Relaxed structures: Pb2SbBr

Biaxial strain was applied to Pb2SbBr in the (0001) plane. Positive strain is tensile. Indices refer to the conventional cell of the ordered crystal (P3m1). The atoms and the rest of the lattice relaxed, so that the only stress is the imposed one.

Pb2SbBr (P3m1), unstable to distortion according to a learned potential, relaxed in r2SCAN (VASP):
{"group": "P3m1", "cell": {"a": 4.539, "c": 8.684}, "sites": [["Br", "1c", "2/3", "1/3", 0.0361], ["Pb", "1b", "1/3", "2/3", 0.2341], ["Pb", "1c", "2/3", "1/3", 0.6302], ["Sb", "1a", 0, 0, 0.4482]]}

Pb2SbBr (P3m1), -0.75% biaxial strain in the (0001) plane, relaxed in r2SCAN (VASP):
{"group": "P3m1", "cell": {"a": 4.505, "c": 8.771}, "sites": [["Br", "1c", "2/3", "1/3", 0.0368], ["Pb", "1b", "1/3", "2/3", 0.2338], ["Pb", "1c", "2/3", "1/3", 0.63], ["Sb", "1a", 0, 0, 0.448]]}

Pb2SbBr (P3m1), -0.75% biaxial strain in the (0001) plane, relaxed in PBE (Quantum ESPRESSO):
{"group": "P3m1", "cell": {"a": 4.574, "c": 8.667}, "sites": [["Br", "1c", "2/3", "1/3", 0.0346], ["Pb", "1b", "1/3", "2/3", 0.2339], ["Pb", "1c", "2/3", "1/3", 0.6312], ["Sb", "1a", 0, 0, 0.4489]]}

Pb2SbBr (P3m1), +0.75% biaxial strain in the (0001) plane, relaxed in r2SCAN (VASP):
{"group": "P3m1", "cell": {"a": 4.573, "c": 8.599}, "sites": [["Br", "1c", "2/3", "1/3", 0.0356], ["Pb", "1b", "1/3", "2/3", 0.2345], ["Pb", "1c", "2/3", "1/3", 0.6302], ["Sb", "1a", 0, 0, 0.4483]]}

Pb2SbBr (P3m1), +0.75% biaxial strain in the (0001) plane, relaxed in PBE (Quantum ESPRESSO):
{"group": "P3m1", "cell": {"a": 4.643, "c": 8.495}, "sites": [["Br", "1c", "2/3", "1/3", 0.0333], ["Pb", "1b", "1/3", "2/3", 0.2346], ["Pb", "1c", "2/3", "1/3", 0.6313], ["Sb", "1a", 0, 0, 0.4494]]}

Pb2SbBr (P3m1), +1.5% biaxial strain in the (0001) plane, relaxed in r2SCAN (VASP):
{"group": "P3m1", "cell": {"a": 4.607, "c": 8.514}, "sites": [["Br", "1c", "2/3", "1/3", 0.0349], ["Pb", "1b", "1/3", "2/3", 0.2349], ["Pb", "1c", "2/3", "1/3", 0.6302], ["Sb", "1a", 0, 0, 0.4485]]}

Pb2SbBr (P3m1), +1.5% biaxial strain in the (0001) plane, relaxed in PBE (Quantum ESPRESSO):
{"group": "P3m1", "cell": {"a": 4.678, "c": 8.412}, "sites": [["Br", "1c", "2/3", "1/3", 0.0327], ["Pb", "1b", "1/3", "2/3", 0.2351], ["Pb", "1c", "2/3", "1/3", 0.6312], ["Sb", "1a", 0, 0, 0.4495]]}

Pb2SbBr (P3m1), +1.5% biaxial strain in the (0001) plane, other dimensions held, relaxed in r2SCAN (VASP):
{"group": "P3m1", "cell": {"a": 4.607, "c": 8.685}, "sites": [["Br", "1c", "2/3", "1/3", 0.04], ["Pb", "1b", "1/3", "2/3", 0.2349], ["Pb", "1c", "2/3", "1/3", 0.6262], ["Sb", "1a", 0, 0, 0.4475]]}

Pb2SbBr (P3m1), +1.5% biaxial strain in the (0001) plane, other dimensions held, relaxed in PBE (Quantum ESPRESSO):
{"group": "P3m1", "cell": {"a": 4.678, "c": 8.58}, "sites": [["Br", "1c", "2/3", "1/3", 0.0376], ["Pb", "1b", "1/3", "2/3", 0.2349], ["Pb", "1c", "2/3", "1/3", 0.6274], ["Sb", "1a", 0, 0, 0.4487]]}
